Relaxed structures: Fm-3m Cu(111) on P42/n Ag4SiO4(101)

12 cells of Cu(111) on 1 of Ag4SiO4(101), with [01-1] along [010]; the film is strained by +0.1% and −2.3% in the plane and +0.8% along its normal. The learned potential PET-MAD placed the film on the substrate, for up to three pairs of terminations. DFT then relaxed up to 6 Å on each side of the interface, with the rest of the substrate held and the rest of the film rigid, and the same atoms of each slab alone.

The interface (Ag48Cu72O48Si12), relaxed in r2SCAN+rVV10:
180
Lattice="7.3961 0 0 0 8.7504 0 0 0 48" pbc="T T F"
O 0.759 3.264 6.743
Ag 1.616 1.443 6.927
Ag 5.052 5.008 6.977
O 2.464 8.317 7.098
O 4.976 0.315 7.598
Ag 4.138 2.467 7.69
Ag 0.98 6.978 7.678
O 7.091 5.389 8.004
Si 0.152 3.791 8.129
Si 3.741 8.165 8.131
O 4.182 6.602 8.266
O 6.176 2.993 8.562
Ag 2.92 4.978 8.832
Ag 6.529 0.443 9.01
O 1.25 3.72 9.357
O 3.211 8.69 9.616
Ag 2.342 1.916 9.726
Ag 6.147 6.161 9.831
Ag 5.088 3.384 10.373
O 0.452 0.692 10.66
Ag 1.316 7.492 10.771
O 2.425 5.73 11.118
Ag 4.534 0.236 11.235
O 4.966 6.502 11.593
Ag 0.804 4.439 11.659
O 6.903 2.802 12.019
Si 0 1.245 12.131
Si 3.698 5.62 12.131
O 4.191 4.064 12.243
O 6.14 0.334 12.651
Ag 2.895 2.44 12.655
Ag 6.593 6.607 12.986
O 1.256 1.167 13.177
Ag 2.408 8.172 13.513
O 3.205 6.187 13.585
Ag 6.106 3.588 13.843
Ag 4.989 0.779 14.371
O 0.493 6.93 14.629
Ag 1.29 4.945 14.701
O 2.442 3.2 15.037
Ag 4.501 6.51 15.229
Ag 0.803 1.926 15.559
O 4.954 4.033 15.563
O 6.903 0.303 15.971
Si 3.698 3.121 16.083
Si 0 7.497 16.083
O 4.191 1.565 16.195
O 6.14 6.585 16.603
Ag 2.895 8.692 16.608
Ag 6.593 4.108 16.938
O 1.256 7.418 17.13
O 3.205 3.688 17.538
Ag 2.408 5.673 17.465
Ag 6.106 1.089 17.796
Ag 4.989 7.03 18.323
O 0.493 4.431 18.581
Ag 1.29 2.446 18.654
O 2.442 0.701 18.989
Ag 4.501 4.011 19.181
O 4.954 1.534 19.516
Ag 0.803 8.178 19.511
O 6.903 6.555 19.924
Si 3.698 0.623 20.036
Si 0 4.998 20.036
O 4.191 7.816 20.148
O 6.14 4.086 20.556
Ag 2.895 6.193 20.56
Ag 6.593 1.609 20.89
O 1.256 4.919 21.082
Ag 2.408 3.174 21.418
O 3.205 1.189 21.49
Ag 6.106 7.341 21.748
Ag 4.989 4.531 22.276
O 0.493 1.933 22.534
Ag 1.29 8.698 22.606
O 2.442 6.953 22.942
Ag 4.501 1.512 23.134
Ag 0.803 5.679 23.464
O 4.954 7.786 23.468
O 6.903 4.056 23.876
Si 0 2.499 23.988
Si 3.698 6.874 23.988
O 4.191 5.317 24.1
O 6.156 1.567 24.495
Ag 2.839 3.768 24.54
O 1.271 2.434 25.026
Ag 6.704 8.032 24.956
Ag 2.289 0.601 25.416
O 3.2 7.402 25.456
Ag 6.05 4.859 25.694
Ag 4.773 2.12 26.056
Ag 1.057 6.243 26.081
Ag 4.544 7.83 27.043
O 0.585 8.309 26.951
Ag 0.928 3.536 27.217
O 6.763 1.887 27.381
O 5.08 5.312 27.523
O 3.583 3.009 27.591
O 2.343 5.313 27.591
Si 7.169 0.46 28.044
Si 3.716 4.577 28.036
O 5.862 8.364 28.61
Ag 3.296 1.146 28.798
Ag 7.057 5.922 28.812
Ag 2.304 7.281 28.816
Ag 6.19 3.239 29.003
O 0.729 0.734 29.36
O 3.747 4.707 29.684
Cu 5.017 8.523 30.549
Cu 1.293 1.955 30.886
Cu 3.744 6.358 30.935
Cu 2.467 4.08 31.023
Cu 0.053 4.175 31.036
Cu 1.252 6.312 31.041
Cu 0.081 8.482 31.006
Cu 5.031 4.122 31.102
Cu 2.605 8.523 31.05
Cu 3.799 1.937 31.162
Cu 6.221 1.91 31.162
Cu 6.197 6.349 31.159
Cu 1.309 3.359 33.024
Cu 3.815 7.746 33
Cu 6.25 7.802 33.046
Cu 0.1 1.182 33.092
Cu 2.525 1.192 33.096
Cu 5.013 1.164 33.117
Cu 3.764 3.392 33.13
Cu 6.229 3.39 33.116
Cu 0.08 5.571 33.128
Cu 2.541 5.568 33.063
Cu 4.987 5.578 33.118
Cu 1.327 7.756 33.078
Cu 3.774 0.466 35.142
Cu 0.084 2.667 35.136
Cu 1.318 4.846 35.148
Cu 2.558 7.039 35.135
Cu 5.018 7.054 35.136
Cu 1.314 0.474 35.162
Cu 6.246 0.477 35.162
Cu 2.537 2.663 35.16
Cu 5.007 2.657 35.17
Cu 3.771 4.856 35.169
Cu 6.243 4.857 35.17
Cu 0.08 7.045 35.151
Cu 1.313 1.897 37.217
Cu 3.778 1.897 37.217
Cu 6.243 1.897 37.217
Cu 0.08 4.085 37.217
Cu 2.545 4.085 37.217
Cu 5.011 4.085 37.217
Cu 1.313 6.272 37.217
Cu 3.778 6.272 37.217
Cu 6.243 6.272 37.217
Cu 0.08 8.46 37.217
Cu 2.545 8.46 37.217
Cu 5.011 8.46 37.217
Cu 0.076 1.158 39.263
Cu 2.542 1.158 39.263
Cu 5.007 1.158 39.263
Cu 1.309 3.345 39.263
Cu 3.774 3.345 39.263
Cu 6.24 3.345 39.263
Cu 0.076 5.533 39.263
Cu 2.542 5.533 39.263
Cu 5.007 5.533 39.263
Cu 1.309 7.721 39.263
Cu 3.774 7.721 39.263
Cu 6.24 7.721 39.263
Cu 1.31 0.41 41.307
Cu 3.775 0.41 41.307
Cu 6.241 0.41 41.307
Cu 0.077 2.598 41.307
Cu 2.543 2.598 41.307
Cu 5.008 2.598 41.307
Cu 1.31 4.786 41.307
Cu 3.775 4.786 41.307
Cu 6.241 4.786 41.307
Cu 0.077 6.973 41.307
Cu 2.543 6.973 41.307
Cu 5.008 6.973 41.307

The strained slab of Fm-3m Cu(111) alone (Cu72), relaxed in r2SCAN+rVV10:
72
Lattice="7.3961 0 0 0 8.7504 0 0 0 24" pbc="T T F"
Cu 1.304 1.954 6.866
Cu 3.77 1.954 6.865
Cu 6.235 1.954 6.865
Cu 0.072 4.142 6.865
Cu 2.537 4.142 6.865
Cu 5.002 4.142 6.865
Cu 1.304 6.329 6.865
Cu 3.77 6.329 6.866
Cu 6.235 6.329 6.865
Cu 0.071 8.517 6.865
Cu 2.537 8.517 6.866
Cu 5.002 8.517 6.865
Cu 0.072 1.204 8.908
Cu 2.537 1.204 8.908
Cu 5.003 1.204 8.908
Cu 1.304 3.392 8.908
Cu 3.77 3.392 8.908
Cu 6.235 3.392 8.908
Cu 0.072 5.58 8.908
Cu 2.537 5.58 8.908
Cu 5.002 5.579 8.908
Cu 1.304 7.767 8.908
Cu 3.77 7.767 8.908
Cu 6.235 7.767 8.908
Cu 1.305 0.473 10.971
Cu 3.771 0.473 10.971
Cu 6.236 0.473 10.971
Cu 0.072 2.66 10.971
Cu 2.538 2.66 10.971
Cu 5.003 2.66 10.971
Cu 1.305 4.848 10.971
Cu 3.77 4.848 10.971
Cu 6.236 4.848 10.971
Cu 0.072 7.036 10.971
Cu 2.538 7.036 10.971
Cu 5.003 7.035 10.971
Cu 1.306 1.882 13.024
Cu 3.771 1.882 13.024
Cu 6.236 1.882 13.024
Cu 0.073 4.069 13.024
Cu 2.538 4.069 13.024
Cu 5.004 4.069 13.024
Cu 1.306 6.257 13.024
Cu 3.771 6.257 13.024
Cu 6.236 6.257 13.024
Cu 0.073 8.445 13.024
Cu 2.538 8.445 13.024
Cu 5.004 8.445 13.024
Cu 0.069 1.143 15.07
Cu 2.534 1.143 15.07
Cu 5 1.143 15.07
Cu 1.302 3.33 15.07
Cu 3.767 3.33 15.07
Cu 6.232 3.33 15.07
Cu 0.069 5.518 15.07
Cu 2.534 5.518 15.07
Cu 5 5.518 15.07
Cu 1.302 7.705 15.07
Cu 3.767 7.705 15.07
Cu 6.232 7.705 15.07
Cu 1.303 0.395 17.115
Cu 3.768 0.395 17.115
Cu 6.234 0.395 17.115
Cu 0.07 2.583 17.115
Cu 2.536 2.583 17.115
Cu 5.001 2.583 17.115
Cu 1.303 4.77 17.115
Cu 3.768 4.77 17.115
Cu 6.234 4.77 17.115
Cu 0.07 6.958 17.115
Cu 2.536 6.958 17.115
Cu 5.001 6.958 17.115

The interface (Ag48Cu72O48Si12), relaxed in r2SCAN+rVV10:
180
Lattice="7.3961 0 0 0 8.7504 0 0 0 48" pbc="T T F"
Ag 6.712 8.604 6.65
O 0.667 3.166 6.801
Ag 1.577 1.387 6.985
O 2.452 8.267 7.145
Ag 1.083 6.804 7.634
O 4.871 0.406 7.661
Ag 4.123 2.648 7.816
O 7.098 5.382 8.057
Si 0.122 3.794 8.183
Si 3.706 8.124 8.22
O 4.222 6.611 8.306
O 6.191 2.985 8.712
Ag 2.97 5.006 8.86
Ag 6.347 0.577 9.278
O 1.305 3.734 9.357
O 3.192 8.706 9.681
Ag 2.32 1.918 9.766
Ag 6.059 6.109 9.827
Ag 5.09 3.403 10.488
O 0.46 0.684 10.767
Ag 1.295 7.472 10.879
O 2.426 5.729 11.216
Ag 4.45 0.204 11.397
Ag 0.807 4.42 11.691
O 4.973 6.487 11.672
O 6.903 2.802 12.118
Si 0 1.245 12.23
Si 3.698 5.62 12.23
O 4.191 4.064 12.342
O 6.14 0.334 12.75
Ag 2.895 2.44 12.755
Ag 6.593 6.607 13.085
O 1.256 1.167 13.276
Ag 2.408 8.172 13.612
O 3.205 6.187 13.684
Ag 6.106 3.588 13.942
Ag 4.989 0.779 14.47
O 0.493 6.93 14.728
Ag 1.29 4.945 14.8
O 2.442 3.2 15.136
Ag 4.501 6.51 15.328
Ag 0.803 1.926 15.658
O 4.954 4.033 15.663
O 6.903 0.303 16.07
Si 3.698 3.121 16.183
Si 0 7.497 16.183
O 4.191 1.565 16.294
O 6.14 6.585 16.702
Ag 2.895 8.692 16.707
Ag 6.593 4.108 17.037
O 1.256 7.418 17.229
O 3.205 3.688 17.637
Ag 2.408 5.673 17.565
Ag 6.106 1.089 17.895
Ag 4.989 7.03 18.423
O 0.493 4.431 18.681
Ag 1.29 2.446 18.753
O 2.442 0.701 19.088
Ag 4.501 4.011 19.28
O 4.954 1.534 19.615
Ag 0.803 8.178 19.61
O 6.903 6.555 20.023
Si 3.698 0.623 20.135
Si 0 4.998 20.135
O 4.191 7.816 20.247
O 6.14 4.086 20.655
Ag 2.895 6.193 20.66
Ag 6.593 1.609 20.99
O 1.256 4.919 21.181
Ag 2.408 3.174 21.517
O 3.205 1.189 21.589
Ag 6.106 7.341 21.847
Ag 4.989 4.531 22.375
O 0.493 1.933 22.633
Ag 1.29 8.698 22.705
O 2.442 6.953 23.041
Ag 4.501 1.512 23.233
Ag 0.803 5.679 23.563
O 4.954 7.786 23.567
O 6.903 4.056 23.975
Si 0 2.499 24.087
Si 3.698 6.874 24.087
O 4.191 5.317 24.199
O 6.154 1.569 24.591
Ag 2.839 3.77 24.648
O 1.27 2.432 25.125
Ag 6.678 8.012 25.055
Ag 2.291 0.6 25.516
O 3.196 7.4 25.554
Ag 6.052 4.839 25.796
Ag 4.77 2.107 26.157
Ag 1.066 6.218 26.189
O 0.539 8.296 26.981
Ag 4.54 7.803 27.151
Ag 0.935 3.516 27.325
O 6.753 1.866 27.484
O 5.092 5.277 27.626
O 3.558 2.99 27.68
O 2.359 5.31 27.701
Si 7.168 0.43 28.121
Si 3.724 4.552 28.138
O 5.874 8.329 28.71
Ag 3.322 1.122 28.904
Ag 7.077 5.889 28.915
Ag 2.323 7.253 28.935
Ag 6.201 3.208 29.111
O 0.767 0.676 29.413
O 3.766 4.669 29.786
Cu 5.049 8.484 30.664
Cu 1.319 1.906 30.967
Cu 3.773 6.317 31.043
Cu 2.492 4.034 31.126
Cu 0.08 4.131 31.137
Cu 1.279 6.268 31.147
Cu 0.117 8.441 31.086
Cu 5.055 4.083 31.209
Cu 2.639 8.486 31.163
Cu 3.827 1.899 31.267
Cu 6.252 1.869 31.262
Cu 6.226 6.306 31.26
Cu 1.337 3.314 33.123
Cu 3.847 7.704 33.108
Cu 6.282 7.763 33.14
Cu 0.132 1.138 33.185
Cu 5.043 1.122 33.218
Cu 2.555 1.152 33.2
Cu 6.258 3.347 33.219
Cu 3.794 3.351 33.235
Cu 0.11 5.528 33.23
Cu 2.571 5.525 33.166
Cu 5.019 5.537 33.222
Cu 1.357 7.715 33.177
Cu 3.805 0.424 35.245
Cu 0.115 2.623 35.235
Cu 1.349 4.803 35.249
Cu 2.588 6.997 35.236
Cu 5.051 7.013 35.238
Cu 1.345 0.431 35.261
Cu 6.278 0.435 35.261
Cu 2.568 2.621 35.262
Cu 5.039 2.614 35.272
Cu 3.803 4.815 35.271
Cu 6.275 4.813 35.273
Cu 0.112 7.003 35.25
Cu 1.344 1.854 37.318
Cu 3.81 1.854 37.318
Cu 6.275 1.854 37.318
Cu 0.112 4.041 37.318
Cu 2.577 4.041 37.318
Cu 5.042 4.041 37.318
Cu 1.344 6.229 37.318
Cu 3.81 6.229 37.318
Cu 6.275 6.229 37.318
Cu 0.112 8.416 37.318
Cu 2.577 8.416 37.318
Cu 5.042 8.416 37.318
Cu 0.108 1.115 39.364
Cu 2.573 1.115 39.364
Cu 5.039 1.115 39.364
Cu 1.341 3.302 39.364
Cu 3.806 3.302 39.364
Cu 6.271 3.302 39.364
Cu 0.108 5.49 39.364
Cu 2.573 5.49 39.364
Cu 5.039 5.49 39.364
Cu 1.341 7.677 39.364
Cu 3.806 7.677 39.364
Cu 6.271 7.677 39.364
Cu 1.342 0.367 41.409
Cu 3.807 0.367 41.409
Cu 6.272 0.367 41.409
Cu 0.109 2.555 41.409
Cu 2.574 2.555 41.409
Cu 5.04 2.555 41.409
Cu 1.342 4.742 41.409
Cu 3.807 4.742 41.409
Cu 6.272 4.742 41.409
Cu 0.109 6.93 41.409
Cu 2.574 6.93 41.409
Cu 5.04 6.93 41.409
